Relaxed structures from a DFT study of the reaction In (adatom) + Ge (top layer) → In (top layer) + Ge (adatom) (an adatom's exchange into the top layer) on clean Si(001)-2×1, with its top layer of Ge

They can include metastable forms and reference structures, such as a clean host or a free molecule. Learned potentials proposed many of the starting structures, and made any amorphous part.

A slab (Ge16H32InSi96, net moment 1 μB), relaxed in r2SCAN+rVV10 with the first 64 atoms held:
145
Lattice="15.3748 0 0 0 15.3748 0 0 0 25" pbc="T T F"
H 1.922 0.789 6
H 5.766 0.789 6
H 9.609 0.789 6
H 13.453 0.789 6
H 1.922 3.055 6
H 5.766 3.055 6
H 9.609 3.055 6
H 13.453 3.055 6
H 1.922 4.633 6
H 5.766 4.633 6
H 9.609 4.633 6
H 13.453 4.633 6
H 1.922 6.899 6
H 5.766 6.899 6
H 9.609 6.899 6
H 13.453 6.899 6
H 1.922 8.476 6
H 5.766 8.476 6
H 9.609 8.476 6
H 13.453 8.476 6
H 1.922 10.742 6
H 5.766 10.742 6
H 9.609 10.742 6
H 13.453 10.742 6
H 1.922 12.32 6
H 5.766 12.32 6
H 9.609 12.32 6
H 13.453 12.32 6
H 1.922 14.586 6
H 5.766 14.586 6
H 9.609 14.586 6
H 13.453 14.586 6
Si 1.922 1.922 6.968
Si 5.766 1.922 6.968
Si 9.609 1.922 6.968
Si 13.453 1.922 6.968
Si 1.922 5.766 6.968
Si 5.766 5.766 6.968
Si 9.609 5.766 6.968
Si 13.453 5.766 6.968
Si 1.922 9.609 6.968
Si 5.766 9.609 6.968
Si 9.609 9.609 6.968
Si 13.453 9.609 6.968
Si 1.922 13.453 6.968
Si 5.766 13.453 6.968
Si 9.609 13.453 6.968
Si 13.453 13.453 6.968
Si 0 1.922 8.327
Si 3.844 1.922 8.327
Si 7.687 1.922 8.327
Si 11.531 1.922 8.327
Si 0 5.766 8.327
Si 3.844 5.766 8.327
Si 7.687 5.766 8.327
Si 11.531 5.766 8.327
Si 0 9.609 8.327
Si 3.844 9.609 8.327
Si 7.687 9.609 8.327
Si 11.531 9.609 8.327
Si 0 13.453 8.327
Si 3.844 13.453 8.327
Si 7.687 13.453 8.327
Si 11.531 13.453 8.327
Si 3.853 0.003 9.677
Si 7.653 0.003 9.679
Si 11.555 -0.001 9.688
Si 15.32 -0.001 9.692
Si 3.892 3.844 9.683
Si 7.676 3.844 9.684
Si 11.581 3.844 9.686
Si 15.358 3.844 9.689
Si 3.853 7.684 9.677
Si 7.653 7.685 9.679
Si 11.554 7.688 9.689
Si 15.32 7.689 9.691
Si 3.884 11.531 9.679
Si 7.677 11.531 9.677
Si 11.585 11.531 9.689
Si 15.344 11.531 9.683
Si 1.9 0 10.966
Si 1.945 3.843 10.967
Si 9.632 3.844 10.967
Si 1.9 7.686 10.965
Si 9.599 7.691 10.97
Si 1.928 11.531 10.952
Si 9.631 11.531 10.961
Si 9.6 15.372 10.969
Si 5.746 0.024 11.086
Si 5.788 3.844 11.114
Si 13.472 3.844 11.129
Si 5.747 7.664 11.086
Si 13.431 7.701 11.146
Si 5.784 11.532 11.096
Si 13.471 11.531 11.143
Si 13.43 15.361 11.145
Si 1.916 1.92 12.305
Si 9.607 1.921 12.302
Si 1.915 5.766 12.305
Si 9.607 5.766 12.303
Si 1.882 9.617 12.284
Si 9.609 9.616 12.296
Si 1.881 13.444 12.284
Si 9.609 13.447 12.296
Si 5.763 1.926 12.509
Si 13.441 1.92 12.528
Si 5.763 5.762 12.508
Si 13.441 5.768 12.528
Si 5.789 9.587 12.456
Si 5.788 13.476 12.455
Si 13.45 9.624 12.566
Si 13.449 13.439 12.564
Si 7.765 9.484 13.738
Si 3.784 9.648 13.692
Si 3.783 13.416 13.691
Si 7.764 13.578 13.738
Si 0.068 1.796 13.8
Si 7.753 1.795 13.788
Si 11.442 2.045 13.809
Si 3.772 2.062 13.793
Si 3.772 5.628 13.791
Si 11.443 5.643 13.81
Si 0.067 5.889 13.8
Si 7.752 5.891 13.789
Si 0.11 9.524 13.825
Si 11.423 9.766 13.831
Si 11.423 13.299 13.831
Si 0.108 13.537 13.826
Ge 2.875 0.036 14.61
Ge 0.932 3.843 14.606
Ge 8.612 3.843 14.606
Ge 2.876 7.654 14.609
Ge 10.563 7.699 14.605
Ge 10.561 15.365 14.605
Ge 8.352 11.531 14.854
Ge 0.671 11.531 15.049
Ge 3.276 11.532 15.119
Ge 3.318 3.845 15.406
Ge 10.991 3.844 15.417
Ge 0.506 7.691 15.401
Ge 8.171 7.706 15.369
Ge 0.506 15.37 15.402
Ge 8.169 15.355 15.371
Ge 10.904 11.532 15.49
In 5.869 11.534 16.01

A slab (Ge16H32InSi96, net moment 1 μB), relaxed in r2SCAN+rVV10 with the first 64 atoms held:
145
Lattice="15.3748 0 0 0 15.3748 0 0 0 25" pbc="T T F"
H 1.922 0.789 6
H 5.766 0.789 6
H 9.609 0.789 6
H 13.453 0.789 6
H 1.922 3.055 6
H 5.766 3.055 6
H 9.609 3.055 6
H 13.453 3.055 6
H 1.922 4.633 6
H 5.766 4.633 6
H 9.609 4.633 6
H 13.453 4.633 6
H 1.922 6.899 6
H 5.766 6.899 6
H 9.609 6.899 6
H 13.453 6.899 6
H 1.922 8.476 6
H 5.766 8.476 6
H 9.609 8.476 6
H 13.453 8.476 6
H 1.922 10.742 6
H 5.766 10.742 6
H 9.609 10.742 6
H 13.453 10.742 6
H 1.922 12.32 6
H 5.766 12.32 6
H 9.609 12.32 6
H 13.453 12.32 6
H 1.922 14.586 6
H 5.766 14.586 6
H 9.609 14.586 6
H 13.453 14.586 6
Si 1.922 1.922 6.968
Si 5.766 1.922 6.968
Si 9.609 1.922 6.968
Si 13.453 1.922 6.968
Si 1.922 5.766 6.968
Si 5.766 5.766 6.968
Si 9.609 5.766 6.968
Si 13.453 5.766 6.968
Si 1.922 9.609 6.968
Si 5.766 9.609 6.968
Si 9.609 9.609 6.968
Si 13.453 9.609 6.968
Si 1.922 13.453 6.968
Si 5.766 13.453 6.968
Si 9.609 13.453 6.968
Si 13.453 13.453 6.968
Si 0 1.922 8.327
Si 3.844 1.922 8.327
Si 7.687 1.922 8.327
Si 11.531 1.922 8.327
Si 0 5.766 8.327
Si 3.844 5.766 8.327
Si 7.687 5.766 8.327
Si 11.531 5.766 8.327
Si 0 9.609 8.327
Si 3.844 9.609 8.327
Si 7.687 9.609 8.327
Si 11.531 9.609 8.327
Si 0 13.453 8.327
Si 3.844 13.453 8.327
Si 7.687 13.453 8.327
Si 11.531 13.453 8.327
Si 3.859 0.001 9.683
Si 7.641 -0.001 9.682
Si 11.55 0.001 9.686
Si 15.329 0.002 9.688
Si 3.885 3.843 9.682
Si 7.676 3.841 9.678
Si 11.581 3.843 9.685
Si 15.349 3.839 9.676
Si 3.855 7.688 9.682
Si 7.639 7.69 9.678
Si 11.547 7.689 9.684
Si 15.321 7.69 9.683
Si 3.888 11.531 9.689
Si 7.672 11.53 9.687
Si 11.586 11.53 9.688
Si 15.365 11.532 9.688
Si 1.905 0.005 10.971
Si 9.591 -0.001 10.963
Si 1.926 3.844 10.953
Si 9.631 3.843 10.964
Si 1.895 7.71 10.96
Si 9.587 7.691 10.959
Si 1.942 11.526 10.982
Si 9.634 11.528 10.966
Si 13.435 0 11.126
Si 5.79 3.833 11.101
Si 13.475 3.845 11.124
Si 5.747 7.698 11.106
Si 13.428 7.693 11.123
Si 5.786 11.524 11.121
Si 13.482 11.527 11.126
Si 5.745 15.365 11.113
Si 1.933 1.937 12.303
Si 9.618 1.921 12.302
Si 1.874 5.773 12.259
Si 9.605 5.77 12.292
Si 1.944 9.609 12.324
Si 9.609 9.605 12.307
Si 1.925 13.46 12.307
Si 9.614 13.452 12.299
Si 5.787 1.914 12.502
Si 13.462 1.924 12.524
Si 5.766 5.762 12.47
Si 13.448 5.77 12.517
Si 5.749 9.605 12.523
Si 13.47 9.608 12.531
Si 5.768 13.447 12.513
Si 13.464 13.452 12.522
Si 3.73 5.701 13.653
Si 0.09 1.791 13.804
Si 7.768 1.777 13.793
Si 3.8 2.008 13.781
Si 11.463 2.052 13.799
Si 11.446 5.643 13.79
Si 0.07 5.942 13.798
Si 7.745 5.878 13.772
Si 0.095 9.465 13.813
Si 7.748 9.474 13.789
Si 3.761 9.676 13.81
Si 11.461 9.736 13.799
Si 3.78 13.306 13.798
Si 11.464 13.325 13.792
Si 0.085 13.576 13.805
Si 7.765 13.57 13.788
Ge 10.6 -0.001 14.604
Ge 8.61 3.833 14.603
Ge 0.903 3.877 14.581
Ge 10.587 7.689 14.619
Ge 0.96 11.52 14.602
Ge 8.621 11.518 14.604
Ge 2.916 15.346 14.621
Ge 3.093 7.666 14.92
Ge 3.32 3.881 15.241
Ge 10.995 3.85 15.405
Ge 8.174 7.668 15.39
Ge 3.337 11.505 15.389
Ge 11.003 11.532 15.405
Ge 0.533 15.372 15.42
Ge 8.216 15.36 15.406
Ge 0.561 7.684 15.451
In 4.899 6.098 16.447

A slab (Ge16H32InSi96, net moment 1 μB), relaxed in r2SCAN+rVV10 with the first 64 atoms held:
145
Lattice="15.3748 0 0 0 15.3748 0 0 0 25" pbc="T T F"
H 1.922 0.789 6
H 5.766 0.789 6
H 9.609 0.789 6
H 13.453 0.789 6
H 1.922 3.055 6
H 5.766 3.055 6
H 9.609 3.055 6
H 13.453 3.055 6
H 1.922 4.633 6
H 5.766 4.633 6
H 9.609 4.633 6
H 13.453 4.633 6
H 1.922 6.899 6
H 5.766 6.899 6
H 9.609 6.899 6
H 13.453 6.899 6
H 1.922 8.476 6
H 5.766 8.476 6
H 9.609 8.476 6
H 13.453 8.476 6
H 1.922 10.742 6
H 5.766 10.742 6
H 9.609 10.742 6
H 13.453 10.742 6
H 1.922 12.32 6
H 5.766 12.32 6
H 9.609 12.32 6
H 13.453 12.32 6
H 1.922 14.586 6
H 5.766 14.586 6
H 9.609 14.586 6
H 13.453 14.586 6
Si 1.922 1.922 6.968
Si 5.766 1.922 6.968
Si 9.609 1.922 6.968
Si 13.453 1.922 6.968
Si 1.922 5.766 6.968
Si 5.766 5.766 6.968
Si 9.609 5.766 6.968
Si 13.453 5.766 6.968
Si 1.922 9.609 6.968
Si 5.766 9.609 6.968
Si 9.609 9.609 6.968
Si 13.453 9.609 6.968
Si 1.922 13.453 6.968
Si 5.766 13.453 6.968
Si 9.609 13.453 6.968
Si 13.453 13.453 6.968
Si 0 1.922 8.327
Si 3.844 1.922 8.327
Si 7.687 1.922 8.327
Si 11.531 1.922 8.327
Si 0 5.766 8.327
Si 3.844 5.766 8.327
Si 7.687 5.766 8.327
Si 11.531 5.766 8.327
Si 0 9.609 8.327
Si 3.844 9.609 8.327
Si 7.687 9.609 8.327
Si 11.531 9.609 8.327
Si 0 13.453 8.327
Si 3.844 13.453 8.327
Si 7.687 13.453 8.327
Si 11.531 13.453 8.327
Si 3.89 -0.001 9.683
Si 7.673 0.001 9.683
Si 11.577 0.002 9.688
Si 15.356 0.001 9.686
Si 3.855 3.841 9.678
Si 7.646 3.843 9.682
Si 11.556 3.839 9.676
Si 15.324 3.843 9.685
Si 3.892 7.69 9.678
Si 7.676 7.688 9.682
Si 11.585 7.69 9.683
Si 15.359 7.689 9.684
Si 3.859 11.53 9.687
Si 7.643 11.531 9.689
Si 11.541 11.532 9.689
Si 15.32 11.53 9.688
Si 1.941 -0.001 10.964
Si 9.626 0.004 10.971
Si 1.9 3.842 10.964
Si 9.605 3.844 10.953
Si 1.944 7.691 10.96
Si 9.636 7.71 10.96
Si 1.898 11.528 10.966
Si 9.589 11.526 10.982
Si 13.471 0 11.126
Si 5.741 3.833 11.101
Si 13.431 3.845 11.123
Si 5.785 7.698 11.106
Si 13.478 7.693 11.123
Si 5.745 11.524 11.121
Si 13.424 11.528 11.126
Si 5.786 15.366 11.113
Si 1.914 1.921 12.302
Si 9.598 1.936 12.304
Si 1.926 5.769 12.293
Si 9.659 5.773 12.259
Si 1.922 9.605 12.308
Si 9.587 9.609 12.324
Si 1.917 13.452 12.299
Si 9.606 13.46 12.307
Si 5.744 1.914 12.501
Si 13.444 1.924 12.522
Si 5.763 5.762 12.47
Si 13.459 5.77 12.517
Si 5.782 9.606 12.523
Si 13.436 9.608 12.53
Si 5.763 13.447 12.514
Si 13.442 13.452 12.523
Si 7.8 5.7 13.651
Si 3.763 1.78 13.793
Si 11.442 1.793 13.803
Si 7.731 2.005 13.781
Si 0.068 2.05 13.799
Si 0.085 5.64 13.791
Si 3.785 5.88 13.773
Si 11.462 5.945 13.798
Si 3.783 9.476 13.789
Si 11.436 9.467 13.812
Si 0.07 9.734 13.799
Si 7.769 9.676 13.81
Si 0.068 13.322 13.793
Si 7.752 13.304 13.798
Si 3.766 13.572 13.788
Si 11.447 13.577 13.805
Ge 2.923 3.836 14.605
Ge 10.631 3.879 14.579
Ge 0.942 7.687 14.619
Ge 2.91 11.52 14.604
Ge 10.571 11.523 14.603
Ge 8.617 15.343 14.621
Ge 0.931 15.371 14.604
Ge 8.441 7.665 14.917
Ge 8.214 3.88 15.237
Ge 10.999 0 15.42
Ge 0.537 3.848 15.406
Ge 3.355 7.67 15.391
Ge 0.528 11.53 15.406
Ge 8.194 11.503 15.39
Ge 3.315 15.362 15.406
Ge 10.972 7.687 15.451
In 6.646 6.087 16.454

A slab (Ge16H32InSi96, net moment 1 μB), relaxed in r2SCAN+rVV10 with the first 64 atoms held:
145
Lattice="15.3748 0 0 0 15.3748 0 0 0 25" pbc="T T F"
H 1.922 0.789 6
H 5.766 0.789 6
H 9.609 0.789 6
H 13.453 0.789 6
H 1.922 3.055 6
H 5.766 3.055 6
H 9.609 3.055 6
H 13.453 3.055 6
H 1.922 4.633 6
H 5.766 4.633 6
H 9.609 4.633 6
H 13.453 4.633 6
H 1.922 6.899 6
H 5.766 6.899 6
H 9.609 6.899 6
H 13.453 6.899 6
H 1.922 8.476 6
H 5.766 8.476 6
H 9.609 8.476 6
H 13.453 8.476 6
H 1.922 10.742 6
H 5.766 10.742 6
H 9.609 10.742 6
H 13.453 10.742 6
H 1.922 12.32 6
H 5.766 12.32 6
H 9.609 12.32 6
H 13.453 12.32 6
H 1.922 14.586 6
H 5.766 14.586 6
H 9.609 14.586 6
H 13.453 14.586 6
Si 1.922 1.922 6.968
Si 5.766 1.922 6.968
Si 9.609 1.922 6.968
Si 13.453 1.922 6.968
Si 1.922 5.766 6.968
Si 5.766 5.766 6.968
Si 9.609 5.766 6.968
Si 13.453 5.766 6.968
Si 1.922 9.609 6.968
Si 5.766 9.609 6.968
Si 9.609 9.609 6.968
Si 13.453 9.609 6.968
Si 1.922 13.453 6.968
Si 5.766 13.453 6.968
Si 9.609 13.453 6.968
Si 13.453 13.453 6.968
Si 0 1.922 8.327
Si 3.844 1.922 8.327
Si 7.687 1.922 8.327
Si 11.531 1.922 8.327
Si 0 5.766 8.327
Si 3.844 5.766 8.327
Si 7.687 5.766 8.327
Si 11.531 5.766 8.327
Si 0 9.609 8.327
Si 3.844 9.609 8.327
Si 7.687 9.609 8.327
Si 11.531 9.609 8.327
Si 0 13.453 8.327
Si 3.844 13.453 8.327
Si 7.687 13.453 8.327
Si 11.531 13.453 8.327
Si 3.878 0.002 9.679
Si 7.679 0.003 9.677
Si 11.586 -0.001 9.691
Si 15.352 -0.001 9.689
Si 3.856 3.844 9.684
Si 7.639 3.844 9.683
Si 11.548 3.844 9.689
Si 15.325 3.844 9.686
Si 3.878 7.685 9.679
Si 7.679 7.684 9.676
Si 11.585 7.689 9.691
Si 15.351 7.688 9.688
Si 3.854 11.531 9.677
Si 7.648 11.531 9.679
Si 11.562 11.531 9.683
Si 15.321 11.531 9.689
Si 9.631 0.001 10.965
Si 1.9 3.844 10.967
Si 9.586 3.844 10.967
Si 1.931 7.69 10.969
Si 9.631 7.688 10.965
Si 1.9 11.531 10.961
Si 9.603 11.531 10.953
Si 1.932 15.372 10.97
Si 5.784 0.024 11.086
Si 5.743 3.843 11.114
Si 13.434 3.843 11.129
Si 5.785 7.663 11.086
Si 13.476 7.701 11.145
Si 5.747 11.531 11.096
Si 13.434 11.531 11.143
Si 13.475 15.36 11.146
Si 1.924 1.922 12.303
Si 9.616 1.921 12.305
Si 1.925 5.766 12.302
Si 9.616 5.767 12.305
Si 1.922 9.615 12.296
Si 9.652 9.618 12.285
Si 1.922 13.447 12.297
Si 9.652 13.445 12.284
Si 5.768 1.925 12.508
Si 13.465 1.919 12.528
Si 5.768 5.762 12.509
Si 13.465 5.768 12.528
Si 5.743 9.586 12.455
Si 5.742 13.475 12.456
Si 13.457 9.623 12.565
Si 13.455 13.438 12.566
Si 3.767 9.484 13.737
Si 7.749 9.647 13.691
Si 7.748 13.415 13.691
Si 3.767 13.578 13.738
Si 3.779 1.797 13.788
Si 11.464 1.797 13.8
Si 0.089 2.043 13.809
Si 7.759 2.06 13.791
Si 0.089 5.642 13.809
Si 7.76 5.627 13.792
Si 3.779 5.892 13.788
Si 11.463 5.891 13.8
Si 11.423 9.525 13.827
Si 0.109 9.763 13.831
Si 0.108 13.296 13.832
Si 11.422 13.537 13.826
Ge 8.657 0.034 14.607
Ge 2.919 3.844 14.607
Ge 10.599 3.844 14.605
Ge 0.97 7.696 14.606
Ge 8.657 7.653 14.608
Ge 0.967 15.363 14.606
Ge 3.177 11.531 14.851
Ge 10.861 11.531 15.049
Ge 8.257 11.531 15.118
Ge 0.541 3.843 15.417
Ge 8.213 3.843 15.405
Ge 3.363 7.707 15.371
Ge 11.026 7.691 15.403
Ge 3.361 15.356 15.369
Ge 11.026 15.371 15.403
Ge 0.626 11.529 15.49
In 5.661 11.529 16.012

A slab (Ge16H32InSi96, net moment 1 μB), relaxed in r2SCAN+rVV10 with the first 64 atoms held:
145
Lattice="15.3748 0 0 0 15.3748 0 0 0 25" pbc="T T F"
H 1.922 0.789 6
H 5.766 0.789 6
H 9.609 0.789 6
H 13.453 0.789 6
H 1.922 3.055 6
H 5.766 3.055 6
H 9.609 3.055 6
H 13.453 3.055 6
H 1.922 4.633 6
H 5.766 4.633 6
H 9.609 4.633 6
H 13.453 4.633 6
H 1.922 6.899 6
H 5.766 6.899 6
H 9.609 6.899 6
H 13.453 6.899 6
H 1.922 8.476 6
H 5.766 8.476 6
H 9.609 8.476 6
H 13.453 8.476 6
H 1.922 10.742 6
H 5.766 10.742 6
H 9.609 10.742 6
H 13.453 10.742 6
H 1.922 12.32 6
H 5.766 12.32 6
H 9.609 12.32 6
H 13.453 12.32 6
H 1.922 14.586 6
H 5.766 14.586 6
H 9.609 14.586 6
H 13.453 14.586 6
Si 1.922 1.922 6.968
Si 5.766 1.922 6.968
Si 9.609 1.922 6.968
Si 13.453 1.922 6.968
Si 1.922 5.766 6.968
Si 5.766 5.766 6.968
Si 9.609 5.766 6.968
Si 13.453 5.766 6.968
Si 1.922 9.609 6.968
Si 5.766 9.609 6.968
Si 9.609 9.609 6.968
Si 13.453 9.609 6.968
Si 1.922 13.453 6.968
Si 5.766 13.453 6.968
Si 9.609 13.453 6.968
Si 13.453 13.453 6.968
Si 0 1.922 8.327
Si 3.844 1.922 8.327
Si 7.687 1.922 8.327
Si 11.531 1.922 8.327
Si 0 5.766 8.327
Si 3.844 5.766 8.327
Si 7.687 5.766 8.327
Si 11.531 5.766 8.327
Si 0 9.609 8.327
Si 3.844 9.609 8.327
Si 7.687 9.609 8.327
Si 11.531 9.609 8.327
Si 0 13.453 8.327
Si 3.844 13.453 8.327
Si 7.687 13.453 8.327
Si 11.531 13.453 8.327
Si 3.894 0 9.686
Si 7.671 0 9.689
Si 11.579 0 9.683
Si 15.363 0 9.684
Si 3.867 3.845 9.689
Si 7.633 3.845 9.691
Si 11.54 3.841 9.677
Si 15.341 3.841 9.679
Si 3.897 7.687 9.689
Si 7.657 7.687 9.683
Si 11.571 7.687 9.679
Si 15.364 7.687 9.677
Si 3.868 11.53 9.688
Si 7.633 11.53 9.691
Si 11.54 11.534 9.677
Si 15.34 11.534 9.679
Si 1.944 0 10.967
Si 9.632 -0.001 10.968
Si 1.912 3.847 10.97
Si 9.588 3.843 10.965
Si 1.944 7.688 10.961
Si 9.616 7.687 10.953
Si 1.912 11.528 10.969
Si 9.588 11.531 10.965
Si 5.785 0 11.129
Si 13.475 0 11.114
Si 13.434 3.82 11.087
Si 5.743 3.858 11.145
Si 5.784 7.688 11.143
Si 13.471 7.688 11.096
Si 5.743 11.517 11.145
Si 13.434 11.555 11.087
Si 1.919 1.922 12.303
Si 9.602 1.923 12.305
Si 1.922 5.772 12.296
Si 9.567 5.773 12.284
Si 1.921 9.604 12.296
Si 9.566 9.601 12.284
Si 1.919 13.452 12.302
Si 9.602 13.45 12.305
Si 5.753 1.924 12.527
Si 13.45 1.919 12.508
Si 13.476 5.744 12.457
Si 13.475 9.632 12.456
Si 5.754 13.451 12.528
Si 13.45 13.457 12.509
Si 5.763 5.781 12.566
Si 5.762 9.595 12.564
Si 0.077 5.64 13.738
Si 11.47 5.805 13.692
Si 11.469 9.572 13.691
Si 0.076 9.735 13.738
Si 3.755 1.8 13.809
Si 11.459 1.785 13.791
Si 0.064 2.047 13.789
Si 7.754 2.046 13.8
Si 7.797 5.682 13.826
Si 3.736 5.922 13.831
Si 3.735 9.455 13.831
Si 7.795 9.693 13.826
Si 0.065 13.326 13.788
Si 7.755 13.327 13.8
Si 3.754 13.577 13.809
Si 11.459 13.593 13.793
Ge 0.925 -0.001 14.606
Ge 8.619 -0.001 14.604
Ge 10.562 3.81 14.608
Ge 2.877 3.855 14.606
Ge 2.875 11.522 14.606
Ge 10.562 11.567 14.609
Ge 0.669 7.688 14.85
Ge 8.358 7.688 15.048
Ge 10.961 7.689 15.119
Ge 3.303 0 15.417
Ge 11.005 0.002 15.405
Ge 8.193 3.847 15.403
Ge 0.483 3.863 15.37
Ge 0.481 11.512 15.371
Ge 8.192 11.527 15.403
Ge 3.218 7.689 15.489
In 13.559 7.69 16.013

A slab (Ge16H32InSi96, net moment 1 μB), relaxed in r2SCAN+rVV10 with the first 64 atoms held:
145
Lattice="15.3748 0 0 0 15.3748 0 0 0 25" pbc="T T F"
H 1.922 0.789 6
H 5.766 0.789 6
H 9.609 0.789 6
H 13.453 0.789 6
H 1.922 3.055 6
H 5.766 3.055 6
H 9.609 3.055 6
H 13.453 3.055 6
H 1.922 4.633 6
H 5.766 4.633 6
H 9.609 4.633 6
H 13.453 4.633 6
H 1.922 6.899 6
H 5.766 6.899 6
H 9.609 6.899 6
H 13.453 6.899 6
H 1.922 8.476 6
H 5.766 8.476 6
H 9.609 8.476 6
H 13.453 8.476 6
H 1.922 10.742 6
H 5.766 10.742 6
H 9.609 10.742 6
H 13.453 10.742 6
H 1.922 12.32 6
H 5.766 12.32 6
H 9.609 12.32 6
H 13.453 12.32 6
H 1.922 14.586 6
H 5.766 14.586 6
H 9.609 14.586 6
H 13.453 14.586 6
Si 1.922 1.922 6.968
Si 5.766 1.922 6.968
Si 9.609 1.922 6.968
Si 13.453 1.922 6.968
Si 1.922 5.766 6.968
Si 5.766 5.766 6.968
Si 9.609 5.766 6.968
Si 13.453 5.766 6.968
Si 1.922 9.609 6.968
Si 5.766 9.609 6.968
Si 9.609 9.609 6.968
Si 13.453 9.609 6.968
Si 1.922 13.453 6.968
Si 5.766 13.453 6.968
Si 9.609 13.453 6.968
Si 13.453 13.453 6.968
Si 0 1.922 8.327
Si 3.844 1.922 8.327
Si 7.687 1.922 8.327
Si 11.531 1.922 8.327
Si 0 5.766 8.327
Si 3.844 5.766 8.327
Si 7.687 5.766 8.327
Si 11.531 5.766 8.327
Si 0 9.609 8.327
Si 3.844 9.609 8.327
Si 7.687 9.609 8.327
Si 11.531 9.609 8.327
Si 0 13.453 8.327
Si 3.844 13.453 8.327
Si 7.687 13.453 8.327
Si 11.531 13.453 8.327
Si 3.899 0.001 9.687
Si 7.676 -0.001 9.684
Si 11.577 0.001 9.689
Si 15.362 0 9.685
Si 3.856 3.842 9.682
Si 7.639 3.841 9.684
Si 11.544 3.843 9.685
Si 15.323 3.842 9.683
Si 3.892 7.689 9.68
Si 7.67 7.692 9.678
Si 11.577 7.688 9.684
Si 15.362 7.689 9.681
Si 3.858 11.532 9.682
Si 7.64 11.53 9.686
Si 11.546 11.529 9.685
Si 15.325 11.531 9.684
Si 1.947 0.001 10.963
Si 9.626 0.006 10.975
Si 1.898 3.842 10.962
Si 9.586 3.831 10.968
Si 1.944 7.687 10.962
Si 9.622 7.683 10.96
Si 1.901 11.533 10.962
Si 9.591 11.528 10.97
Si 5.797 0.006 11.124
Si 13.478 0 11.12
Si 5.74 3.838 11.113
Si 13.431 3.837 11.118
Si 5.787 7.692 11.11
Si 13.478 7.688 11.111
Si 5.742 11.539 11.117
Si 13.429 11.53 11.12
Si 1.927 1.922 12.302
Si 9.63 1.925 12.325
Si 1.921 5.765 12.297
Si 9.606 5.761 12.281
Si 1.926 9.61 12.296
Si 9.617 9.597 12.306
Si 1.926 13.454 12.3
Si 9.614 13.45 12.301
Si 5.782 1.927 12.526
Si 13.451 1.917 12.522
Si 5.755 5.766 12.492
Si 13.463 5.769 12.498
Si 5.762 9.616 12.505
Si 13.466 9.605 12.514
Si 5.774 13.458 12.519
Si 13.458 13.452 12.515
Si 11.448 5.817 13.722
Si 3.779 1.796 13.792
Si 11.456 1.804 13.797
Si 0.074 2.051 13.791
Si 7.779 2.06 13.817
Si 0.072 5.634 13.79
Si 7.743 5.613 13.756
Si 3.771 5.893 13.784
Si 3.773 9.484 13.789
Si 11.473 9.514 13.799
Si 0.083 9.736 13.794
Si 7.755 9.756 13.783
Si 0.078 13.324 13.792
Si 7.772 13.339 13.796
Si 3.776 13.586 13.792
Si 11.464 13.587 13.793
Ge 8.551 7.675 14.546
Ge 0.938 0.002 14.602
Ge 8.656 0.01 14.616
Ge 2.911 3.844 14.603
Ge 0.945 7.682 14.595
Ge 2.913 11.535 14.601
Ge 10.594 11.552 14.621
Ge 10.867 3.826 14.895
Ge 10.951 7.64 15.267
Ge 3.321 0.004 15.404
Ge 11.036 0.003 15.401
Ge 0.525 3.843 15.405
Ge 8.271 3.877 15.379
Ge 3.327 7.686 15.4
Ge 0.531 11.531 15.406
Ge 8.209 11.538 15.41
In 10.397 5.366 17.161
